Relaxed structures from a DFT study of PF2 adsorbed on Mo/N-terminated β-Mo2N(001)

They can include metastable forms and reference structures, such as a clean host or a free molecule. Learned potentials proposed many of the starting structures, and made any amorphous part.

A slab (F2Mo72N36P), relaxed in rev-vdW-DF2 with the first 72 atoms held:
111
Lattice="12.0037 0 0 -3.0009 9.0027 0 0 0 27.5" pbc="T T F"
Mo 1.511 1.5 6
Mo 7.512 1.5 6
Mo -1.49 4.501 6
Mo 4.511 4.501 6
Mo 1.51 7.502 6
Mo 7.512 7.502 6
N 0.01 0 6.094
N 6.012 0 6.094
N 3.011 3.001 6.094
N 9.013 3.001 6.094
N 0.01 6.002 6.094
N 6.012 6.002 6.094
Mo 4.511 1.5 6.189
Mo 10.513 1.5 6.189
Mo 1.511 4.501 6.189
Mo 7.512 4.501 6.189
Mo -1.49 7.502 6.189
Mo 4.511 7.502 6.189
Mo 3.011 0 7.997
Mo 9.013 0 7.997
Mo 0.01 3.001 7.997
Mo 6.012 3.001 7.997
Mo 3.011 6.002 7.997
Mo 9.013 6.002 7.997
N 1.511 1.5 8.091
N 7.512 1.5 8.091
N -1.49 4.501 8.091
N 4.511 4.501 8.091
N 1.51 7.502 8.091
N 7.512 7.502 8.091
Mo 0.01 0 8.185
Mo 6.012 0 8.185
Mo 3.011 3.001 8.185
Mo 9.013 3.001 8.185
Mo 0.01 6.002 8.185
Mo 6.012 6.002 8.185
Mo 4.511 1.5 9.993
Mo 10.513 1.5 9.993
Mo 1.511 4.501 9.993
Mo 7.512 4.501 9.993
Mo -1.49 7.502 9.993
Mo 4.511 7.502 9.993
N 3.011 0 10.088
N 9.013 0 10.088
N 0.01 3.001 10.088
N 6.012 3.001 10.088
N 3.011 6.002 10.088
N 9.013 6.002 10.088
Mo 1.511 1.5 10.182
Mo 7.512 1.5 10.182
Mo -1.49 4.501 10.182
Mo 4.511 4.501 10.182
Mo 1.51 7.502 10.182
Mo 7.512 7.502 10.182
Mo 0.01 0 11.99
Mo 6.012 0 11.99
Mo 3.011 3.001 11.99
Mo 9.013 3.001 11.99
Mo 0.01 6.002 11.99
Mo 6.012 6.002 11.99
N 4.511 1.5 12.084
N 10.513 1.5 12.084
N 1.511 4.501 12.084
N 7.512 4.501 12.084
N -1.49 7.502 12.084
N 4.511 7.502 12.084
Mo 3.011 0 12.178
Mo 9.013 0 12.178
Mo 0.01 3.001 12.178
Mo 6.012 3.001 12.178
Mo 3.011 6.002 12.178
Mo 9.013 6.002 12.178
N -0.012 6.022 14.048
N 0.005 0.007 14.057
Mo 7.507 1.493 14.142
N 3.005 3.006 14.076
N 9.014 3 14.056
Mo 4.519 4.468 14.143
N 6.028 5.988 14.053
Mo 1.512 7.521 14.143
N 3.019 8.994 14.05
Mo 1.534 1.505 14.153
Mo 4.508 1.503 14.218
Mo -1.502 4.508 14.162
Mo 7.543 4.534 14.249
Mo 4.498 7.479 14.247
Mo 7.532 7.484 14.159
Mo 10.522 1.519 14.272
Mo 1.49 4.529 14.255
Mo -1.535 7.482 14.251
Mo 3.069 0.079 16.05
Mo 5.948 2.936 16.048
Mo 0 3.012 15.967
Mo 9.005 3.024 16.049
Mo -0.021 6.016 16.036
Mo 3.01 6.001 15.963
Mo 9.007 5.999 15.987
Mo 6.003 6.053 16.047
Mo 6.015 8.992 15.97
Mo 5.954 0.052 16.088
Mo 8.976 8.995 16.054
Mo 3.011 3.006 16.18
N 1.433 1.498 16.263
N 7.58 1.481 16.266
N -1.504 4.517 16.345
N 4.537 4.56 16.253
N 1.51 7.446 16.274
N 7.521 7.492 16.348
P 4.534 1.486 17.485
F 2.365 3.679 17.914
F 4.463 1.551 19.111

A slab (F2Mo72N36P), relaxed in rev-vdW-DF2 with the first 72 atoms held:
111
Lattice="12.0037 0 0 -3.0009 9.0027 0 0 0 27.5" pbc="T T F"
Mo 1.511 1.5 6
Mo 7.512 1.5 6
Mo -1.49 4.501 6
Mo 4.511 4.501 6
Mo 1.51 7.502 6
Mo 7.512 7.502 6
N 0.01 0 6.094
N 6.012 0 6.094
N 3.011 3.001 6.094
N 9.013 3.001 6.094
N 0.01 6.002 6.094
N 6.012 6.002 6.094
Mo 4.511 1.5 6.189
Mo 10.513 1.5 6.189
Mo 1.511 4.501 6.189
Mo 7.512 4.501 6.189
Mo -1.49 7.502 6.189
Mo 4.511 7.502 6.189
Mo 3.011 0 7.997
Mo 9.013 0 7.997
Mo 0.01 3.001 7.997
Mo 6.012 3.001 7.997
Mo 3.011 6.002 7.997
Mo 9.013 6.002 7.997
N 1.511 1.5 8.091
N 7.512 1.5 8.091
N -1.49 4.501 8.091
N 4.511 4.501 8.091
N 1.51 7.502 8.091
N 7.512 7.502 8.091
Mo 0.01 0 8.185
Mo 6.012 0 8.185
Mo 3.011 3.001 8.185
Mo 9.013 3.001 8.185
Mo 0.01 6.002 8.185
Mo 6.012 6.002 8.185
Mo 4.511 1.5 9.993
Mo 10.513 1.5 9.993
Mo 1.511 4.501 9.993
Mo 7.512 4.501 9.993
Mo -1.49 7.502 9.993
Mo 4.511 7.502 9.993
N 3.011 0 10.088
N 9.013 0 10.088
N 0.01 3.001 10.088
N 6.012 3.001 10.088
N 3.011 6.002 10.088
N 9.013 6.002 10.088
Mo 1.511 1.5 10.182
Mo 7.512 1.5 10.182
Mo -1.49 4.501 10.182
Mo 4.511 4.501 10.182
Mo 1.51 7.502 10.182
Mo 7.512 7.502 10.182
Mo 0.01 0 11.99
Mo 6.012 0 11.99
Mo 3.011 3.001 11.99
Mo 9.013 3.001 11.99
Mo 0.01 6.002 11.99
Mo 6.012 6.002 11.99
N 4.511 1.5 12.084
N 10.513 1.5 12.084
N 1.511 4.501 12.084
N 7.512 4.501 12.084
N -1.49 7.502 12.084
N 4.511 7.502 12.084
Mo 3.011 0 12.178
Mo 9.013 0 12.178
Mo 0.01 3.001 12.178
Mo 6.012 3.001 12.178
Mo 3.011 6.002 12.178
Mo 9.013 6.002 12.178
N 0.003 0.008 14.042
N 0.018 5.992 14.047
N 3.013 2.997 14.066
N 9.007 3.004 14.057
Mo -1.475 4.49 14.137
N 6.007 6 14.053
Mo 7.511 7.522 14.113
N 3.01 9.001 14.062
Mo 1.491 1.487 14.172
Mo 7.495 1.516 14.162
Mo 4.513 4.501 14.167
Mo 7.457 4.451 14.239
Mo -1.472 7.516 14.233
Mo 1.506 7.496 14.159
Mo 4.522 1.508 14.268
Mo 10.536 1.504 14.271
Mo 1.497 4.497 14.274
Mo 4.519 7.507 14.262
Mo 3.032 0.014 15.973
Mo 9.007 0.005 15.98
Mo 0.006 3 15.995
Mo 6.003 3.006 15.984
Mo 9.007 2.968 16.047
Mo 3.013 6.011 15.976
Mo 5.986 5.975 16.049
Mo 9.035 6.031 15.998
Mo 6.047 0 16.057
Mo 3.014 3.028 16.058
Mo -0.028 6.052 16.075
Mo -2.846 8.931 16.138
N 7.437 7.53 16.211
N 1.538 1.54 16.324
N 7.494 1.52 16.346
N -1.488 4.464 16.272
N 1.527 7.512 16.301
N 4.503 4.499 16.353
P -2.237 7.289 17.858
F -0.619 6.817 18.249
F 9.352 7.289 19.423

A slab (F2Mo72N36P), relaxed in rev-vdW-DF2 with the first 72 atoms held:
111
Lattice="12.0037 0 0 -3.0009 9.0027 0 0 0 27.5" pbc="T T F"
Mo 1.511 1.5 6
Mo 7.512 1.5 6
Mo -1.49 4.501 6
Mo 4.511 4.501 6
Mo 1.51 7.502 6
Mo 7.512 7.502 6
N 0.01 0 6.094
N 6.012 0 6.094
N 3.011 3.001 6.094
N 9.013 3.001 6.094
N 0.01 6.002 6.094
N 6.012 6.002 6.094
Mo 4.511 1.5 6.189
Mo 10.513 1.5 6.189
Mo 1.511 4.501 6.189
Mo 7.512 4.501 6.189
Mo -1.49 7.502 6.189
Mo 4.511 7.502 6.189
Mo 3.011 0 7.997
Mo 9.013 0 7.997
Mo 0.01 3.001 7.997
Mo 6.012 3.001 7.997
Mo 3.011 6.002 7.997
Mo 9.013 6.002 7.997
N 1.511 1.5 8.091
N 7.512 1.5 8.091
N -1.49 4.501 8.091
N 4.511 4.501 8.091
N 1.51 7.502 8.091
N 7.512 7.502 8.091
Mo 0.01 0 8.185
Mo 6.012 0 8.185
Mo 3.011 3.001 8.185
Mo 9.013 3.001 8.185
Mo 0.01 6.002 8.185
Mo 6.012 6.002 8.185
Mo 4.511 1.5 9.993
Mo 10.513 1.5 9.993
Mo 1.511 4.501 9.993
Mo 7.512 4.501 9.993
Mo -1.49 7.502 9.993
Mo 4.511 7.502 9.993
N 3.011 0 10.088
N 9.013 0 10.088
N 0.01 3.001 10.088
N 6.012 3.001 10.088
N 3.011 6.002 10.088
N 9.013 6.002 10.088
Mo 1.511 1.5 10.182
Mo 7.512 1.5 10.182
Mo -1.49 4.501 10.182
Mo 4.511 4.501 10.182
Mo 1.51 7.502 10.182
Mo 7.512 7.502 10.182
Mo 0.01 0 11.99
Mo 6.012 0 11.99
Mo 3.011 3.001 11.99
Mo 9.013 3.001 11.99
Mo 0.01 6.002 11.99
Mo 6.012 6.002 11.99
N 4.511 1.5 12.084
N 10.513 1.5 12.084
N 1.511 4.501 12.084
N 7.512 4.501 12.084
N -1.49 7.502 12.084
N 4.511 7.502 12.084
Mo 3.011 0 12.178
Mo 9.013 0 12.178
Mo 0.01 3.001 12.178
Mo 6.012 3.001 12.178
Mo 3.011 6.002 12.178
Mo 9.013 6.002 12.178
N 6.004 0.01 14.047
N 6.019 5.994 14.042
N 0.015 0.002 14.053
Mo 7.497 1.512 14.138
N 3.009 3.005 14.066
N 9.019 2.998 14.057
N 0.011 6.004 14.062
Mo 7.513 7.482 14.113
Mo 1.509 1.5 14.167
Mo 10.569 1.551 14.239
Mo -1.473 4.486 14.161
Mo 4.531 4.515 14.173
Mo 1.515 7.509 14.159
Mo 4.493 7.489 14.234
Mo 4.525 1.505 14.274
Mo 1.5 4.495 14.268
Mo 7.489 4.497 14.271
Mo -1.498 7.498 14.262
Mo 0.035 0.027 16.05
Mo 0.019 2.996 15.984
Mo 6.016 3.002 15.995
Mo 9.019 3.034 16.047
Mo 2.99 5.988 15.973
Mo 9.019 5.997 15.98
Mo 0.008 8.994 15.976
Mo 5.99 8.974 15.997
Mo 3.008 2.974 16.058
Mo -0.026 6.003 16.056
Mo 5.867 6.074 16.138
Mo 3.049 8.953 16.075
N 7.588 7.474 16.21
N 7.51 1.538 16.273
N -1.472 4.482 16.346
N 4.484 4.462 16.326
N 1.494 7.493 16.3
N 1.519 1.503 16.353
P 5.261 7.715 17.859
F 3.643 8.184 18.249
F 5.677 7.72 19.424
